Relaxed structures: P-6m2 NbN(10-10) on Fm-3m Cu(111)

7 cells of NbN(10-10) on 11 of Cu(111), with [2-42-3] along [2-31]; the film is strained by +5.0% and −2.5% in the plane and −0.8% along its normal. The learned potential PET-MAD placed the film on the substrate, for up to three pairs of terminations. DFT then relaxed up to 6 Å on each side of the interface, with the rest of the substrate held and the rest of the film rigid, and the same atoms of each slab alone.

The interface (66 Cu, 35 N and 35 Nb atoms), relaxed in r2SCAN+rVV10:
136
Lattice="-1.262 6.5574 0 -8.8338 -2.1858 0 0 0 36" pbc="T T F"
Cu -7.571 -1.462 6.556
Cu -8.833 0.724 6.556
Cu -6.309 0.724 6.556
Cu -3.785 0.724 6.556
Cu -1.261 0.724 6.556
Cu -7.571 2.909 6.556
Cu -5.047 2.909 6.556
Cu -2.523 2.909 6.556
Cu -6.309 5.095 6.556
Cu -3.785 5.095 6.556
Cu -1.261 5.095 6.556
Cu -8.834 -0.734 8.583
Cu -6.31 -0.734 8.583
Cu -3.786 -0.734 8.583
Cu -7.572 1.452 8.583
Cu -5.048 1.452 8.583
Cu -2.524 1.452 8.583
Cu -8.834 3.638 8.583
Cu -6.31 3.638 8.583
Cu -3.786 3.638 8.583
Cu -1.262 3.638 8.583
Cu -2.524 5.824 8.583
Cu -8.829 -2.184 10.616
Cu -7.567 0.002 10.616
Cu -5.043 0.002 10.616
Cu -2.519 0.002 10.616
Cu -8.829 2.188 10.616
Cu -6.305 2.188 10.616
Cu -3.781 2.188 10.616
Cu -1.257 2.188 10.616
Cu -7.567 4.374 10.616
Cu -5.043 4.374 10.616
Cu -2.519 4.374 10.616
Cu -7.546 -1.452 12.646
Cu -1.273 0.741 12.647
Cu -8.821 0.753 12.639
Cu -1.261 5.124 12.641
Cu -6.299 0.72 12.711
Cu -3.799 0.721 12.671
Cu -7.542 2.906 12.675
Cu -5.045 2.911 12.703
Cu -2.538 2.921 12.659
Cu -6.308 5.093 12.721
Cu -3.802 5.095 12.666
Cu -8.811 -0.707 14.607
Cu -1.265 3.678 14.632
Cu -2.557 1.466 14.698
Cu -8.792 3.637 14.659
Cu -2.551 5.841 14.671
Cu -6.306 -0.743 14.819
Cu -3.772 -0.706 14.762
Cu -7.558 1.443 14.769
Cu -5.028 1.461 14.78
Cu -6.285 3.629 14.816
Cu -3.786 3.671 14.765
Cu -8.805 -2.16 16.544
Cu -1.229 2.219 16.553
Cu -8.872 2.186 16.72
Cu -5.014 -0.004 16.816
Cu -2.414 0.094 16.836
Cu -6.295 2.097 16.848
Cu -3.733 2.296 16.835
Cu -7.593 4.284 16.85
Cu -2.429 4.427 16.753
Cu -5.015 4.465 16.837
Cu -7.647 -0.048 16.854
N -1.304 4.428 18.642
N -8.311 -0.258 18.723
N -1.854 0.367 18.726
N -5.991 1.327 18.704
N -3.642 2.842 18.742
N -5.442 5.352 18.672
N -7.786 3.821 18.753
Nb -1.575 2.404 19.349
Nb -6.257 -0.724 19.369
Nb -3.909 0.838 19.369
Nb -8.047 1.767 19.359
Nb -5.716 3.336 19.377
Nb -9.856 4.267 19.351
Nb -3.38 4.902 19.357
N -7.433 -1.505 21.074
N -5.083 0.056 21.067
N -9.234 0.995 21.055
N -2.735 1.618 21.074
N -6.889 2.555 21.078
N -4.542 4.118 21.073
N -2.196 5.676 21.057
Nb -3.009 -0.412 21.904
Nb -7.158 0.526 21.905
Nb -0.667 1.15 21.897
Nb -4.813 2.086 21.907
Nb -8.961 3.024 21.899
Nb -2.469 3.647 21.899
Nb -6.617 4.585 21.907
N -8.328 -0.255 23.597
N -1.838 0.369 23.597
N -5.985 1.306 23.597
N -3.641 2.867 23.597
N -7.788 3.804 23.597
N -1.297 4.429 23.597
N -5.444 5.365 23.597
Nb -6.257 -0.724 24.43
Nb -3.913 0.838 24.43
Nb -8.06 1.774 24.43
Nb -1.57 2.399 24.43
Nb -5.716 3.336 24.43
Nb -9.863 4.272 24.43
Nb -3.373 4.897 24.43
N -7.43 -1.504 26.13
N -5.086 0.058 26.13
N -9.233 0.994 26.13
N -2.743 1.619 26.13
N -6.889 2.556 26.13
N -4.546 4.117 26.13
N -2.202 5.678 26.13
Nb -3.012 -0.412 26.975
Nb -7.159 0.524 26.975
Nb -0.668 1.149 26.975
Nb -4.815 2.086 26.975
Nb -8.961 3.022 26.975
Nb -2.471 3.647 26.975
Nb -6.618 4.584 26.975
N -8.331 -0.256 28.675
N -1.841 0.369 28.675
N -5.987 1.305 28.675
N -3.643 2.867 28.675
N -7.79 3.803 28.675
N -1.3 4.428 28.675
N -5.446 5.365 28.675
Nb -6.253 -0.722 29.452
Nb -3.91 0.84 29.452
Nb -8.056 1.776 29.452
Nb -1.566 2.401 29.452
Nb -5.713 3.338 29.452
Nb -9.859 4.274 29.452
Nb -3.369 4.899 29.452

The strained slab of P-6m2 NbN(10-10) alone (35 N and 35 Nb atoms), relaxed in r2SCAN+rVV10:
70
Lattice="-1.262 6.5574 0 -8.8338 -2.1858 0 0 0 24" pbc="T T F"
N -8.328 -0.246 6.683
N -1.838 0.378 6.683
N -5.984 1.315 6.683
N -3.641 2.876 6.683
N -7.787 3.813 6.683
N -1.297 4.438 6.683
N -5.443 5.374 6.683
Nb -6.255 -0.714 7.252
Nb -3.912 0.847 7.252
Nb -8.058 1.784 7.252
Nb -1.568 2.409 7.252
Nb -5.714 3.345 7.252
Nb -9.861 4.282 7.252
Nb -3.371 4.907 7.252
N -7.427 -1.495 9.005
N -5.083 0.066 9.005
N -9.23 1.003 9.005
N -2.74 1.627 9.005
N -6.886 2.564 9.005
N -4.543 4.125 9.005
N -2.199 5.687 9.005
Nb -3.01 -0.402 9.823
Nb -7.156 0.534 9.823
Nb -0.666 1.159 9.823
Nb -4.813 2.096 9.823
Nb -8.959 3.033 9.823
Nb -2.469 3.657 9.823
Nb -6.615 4.594 9.823
N -8.328 -0.246 11.521
N -1.838 0.378 11.521
N -5.984 1.315 11.521
N -3.64 2.876 11.521
N -7.787 3.813 11.521
N -1.297 4.438 11.521
N -5.443 5.374 11.521
Nb -6.256 -0.715 12.354
Nb -3.913 0.847 12.354
Nb -8.059 1.783 12.354
Nb -1.569 2.408 12.354
Nb -5.715 3.345 12.354
Nb -9.862 4.281 12.354
Nb -3.372 4.906 12.354
N -7.429 -1.495 14.054
N -5.086 0.067 14.054
N -9.232 1.003 14.054
N -2.742 1.628 14.054
N -6.888 2.565 14.054
N -4.545 4.126 14.054
N -2.201 5.687 14.054
Nb -3.011 -0.404 14.899
Nb -7.158 0.533 14.899
Nb -0.668 1.158 14.899
Nb -4.814 2.094 14.899
Nb -8.961 3.031 14.899
Nb -2.47 3.656 14.899
Nb -6.617 4.593 14.899
N -8.33 -0.247 16.599
N -1.84 0.378 16.599
N -5.986 1.314 16.599
N -3.643 2.876 16.599
N -7.789 3.812 16.599
N -1.299 4.437 16.599
N -5.445 5.374 16.599
Nb -6.253 -0.713 17.377
Nb -3.909 0.848 17.377
Nb -8.056 1.785 17.377
Nb -1.565 2.41 17.377
Nb -5.712 3.346 17.377
Nb -9.858 4.283 17.377
Nb -3.368 4.908 17.377
